Relaxed point defects in Mg4CdTe5 (P3m1)

Each is one defect in a periodic cell, named by the atoms that it adds and removes. Nearby atoms may have rearranged, and its site needn't be the most stable one. Unless it was free, the lattice is the bulk crystal's, which may come from another functional.

Na in place of one Mg atom (Cd18Mg71NaTe90, charge -1), relaxed in r2SCAN+rVV10:
180
Lattice="13.709 0 0 6.8545 11.8723 0 0 0 37.2344" pbc="T T T"
Mg 0.002 0.003 0.01
Mg 2.285 3.954 -0.001
Mg 11.432 3.954 0.001
Mg 9.139 7.924 0.001
Mg 18.281 7.923 -0.002
Mg 11.424 11.87 0
Mg 16.003 11.871 0
Te 4.579 2.641 0.895
Te 9.138 2.642 0.891
Te 13.714 2.64 0.915
Te 6.855 6.593 0.891
Te 11.428 6.597 0.891
Te 15.993 6.599 0.891
Te 13.714 10.547 0.891
Te 9.142 10.56 0.916
Te 18.283 10.555 0.916
Mg 4.583 2.648 3.691
Mg 9.134 2.646 3.687
Mg 13.712 2.635 3.717
Mg 6.857 6.584 3.688
Mg 11.435 6.604 3.686
Mg 15.988 6.601 3.687
Mg 13.711 10.548 3.687
Mg 9.137 10.558 3.718
Mg 18.284 10.555 3.72
Te 0 0.001 4.62
Te 4.578 0.008 4.582
Te 9.134 0.008 4.583
Te 2.294 3.962 4.583
Te 6.859 3.957 4.615
Te 11.418 3.964 4.578
Te 4.572 7.904 4.583
Te 9.14 7.907 4.579
Te 13.713 7.918 4.61
Mg 4.585 0.008 7.384
Mg 9.124 0.006 7.385
Mg 13.708 0.003 7.439
Mg 2.301 3.967 7.385
Mg 6.863 3.963 7.425
Mg 11.417 3.968 7.38
Mg 4.566 7.899 7.385
Mg 9.149 7.905 7.383
Mg 13.711 7.917 7.419
Te 18.255 10.54 8.25
Te 4.578 2.641 8.303
Te 9.148 2.64 8.303
Te 13.711 2.668 8.251
Te 6.86 6.605 8.3
Te 11.429 6.593 8.306
Te 15.995 6.594 8.308
Te 9.161 10.546 8.251
Te 13.707 10.557 8.309
Mg 4.565 2.634 11.116
Mg 9.15 2.637 11.115
Mg 13.712 2.634 11.056
Mg 6.856 6.608 11.113
Mg 11.424 6.593 11.118
Mg 16.004 6.593 11.12
Mg 9.136 10.557 11.056
Mg 13.712 10.563 11.121
Mg 18.286 10.563 11.052
Te 0.001 0.001 11.795
Te 9.145 0 12.003
Te 6.856 3.959 12.005
Te 11.434 3.957 12.005
Te 15.991 3.956 12.007
Te 9.145 7.92 11.999
Te 13.713 7.916 12.017
Te 18.279 7.928 11.998
Te 11.422 11.868 12.005
Na 13.716 0.037 14.736
Mg 6.865 3.962 14.813
Mg 11.446 3.97 14.82
Mg 15.992 3.975 14.82
Mg 9.159 7.939 14.816
Mg 13.715 7.915 14.826
Mg 18.268 7.938 14.814
Mg 16.004 11.849 14.818
Mg 11.43 11.855 14.819
Te 4.579 2.64 15.689
Te 9.149 2.634 15.689
Te 13.722 2.783 15.745
Te 6.859 6.606 15.684
Te 11.421 6.601 15.697
Te 16.008 6.602 15.702
Te 9.243 10.508 15.736
Te 18.197 10.507 15.733
Te 13.716 10.559 15.702
Cd 4.556 2.625 18.516
Cd 9.138 2.621 18.515
Cd 13.696 2.646 18.516
Cd 6.847 6.595 18.511
Cd 11.408 6.583 18.52
Cd 15.992 6.574 18.527
Cd 9.146 10.533 18.508
Cd 18.245 10.526 18.506
Cd 13.693 10.557 18.529
Te 6.852 3.952 19.516
Te 11.409 3.955 19.549
Te 4.565 7.895 19.548
Te 9.133 7.902 19.548
Te 13.704 7.908 19.52
Te 15.981 11.868 19.549
Te 20.551 11.859 19.503
Te 4.562 0 19.555
Te 2.285 3.947 19.552
Mg 0.007 0.005 22.277
Mg 4.58 0.009 22.327
Mg 9.144 0.008 22.323
Mg 2.299 3.962 22.325
Mg 6.865 3.964 22.297
Mg 11.43 3.963 22.321
Mg 4.576 7.917 22.32
Mg 9.143 7.919 22.32
Mg 13.713 7.915 22.301
Te 4.588 2.648 23.225
Te 9.144 2.648 23.221
Te 13.718 2.638 23.209
Te 6.86 6.595 23.218
Te 11.429 6.602 23.219
Te 15.997 6.604 23.219
Te 13.717 10.549 23.218
Te 9.141 10.562 23.212
Te 18.291 10.56 23.209
Cd 4.559 2.63 26.042
Cd 9.123 2.636 26.038
Cd 13.699 2.64 26.027
Cd 6.844 6.586 26.033
Cd 11.421 6.595 26.035
Cd 15.987 6.597 26.035
Cd 9.137 10.548 26.028
Cd 13.711 10.542 26.034
Cd 18.278 10.552 26.025
Te 0.002 0.004 27.036
Te 11.415 3.957 27.042
Te 15.988 3.963 27.044
Te 9.134 7.91 27.038
Te 18.275 7.918 27.042
Te 11.428 11.864 27.045
Te 15.994 11.87 27.042
Te 6.845 3.956 27.051
Te 13.707 7.913 27.053
Mg 0.004 0.003 29.817
Mg 4.572 0.001 29.829
Mg 9.143 0 29.826
Mg 2.288 3.961 29.829
Mg 6.862 3.962 29.833
Mg 11.427 3.958 29.825
Mg 9.139 7.918 29.822
Mg 13.71 7.916 29.837
Mg 18.28 7.92 29.826
Te 4.576 2.641 30.732
Te 9.146 2.637 30.735
Te 13.713 2.639 30.734
Te 6.856 6.601 30.736
Te 11.421 6.597 30.735
Te 15.998 6.598 30.741
Te 9.14 10.556 30.734
Te 13.712 10.556 30.739
Te 18.286 10.56 30.735
Mg 4.565 2.636 33.522
Mg 9.145 2.637 33.525
Mg 13.709 2.638 33.524
Mg 6.858 6.6 33.527
Mg 11.422 6.595 33.524
Mg 16.002 6.598 33.53
Mg 9.139 10.556 33.525
Mg 13.712 10.556 33.528
Mg 18.286 10.562 33.524
Te 4.571 0 34.438
Te 9.143 0 34.439
Te 2.284 3.958 34.437
Te 6.853 3.954 34.421
Te 11.426 3.958 34.439
Te 4.576 7.924 34.437
Te 9.142 7.919 34.439
Te 13.71 7.912 34.426
Te 0.005 0.005 34.451
Mg 6.856 3.957 37.21
Mg 13.71 7.913 37.215
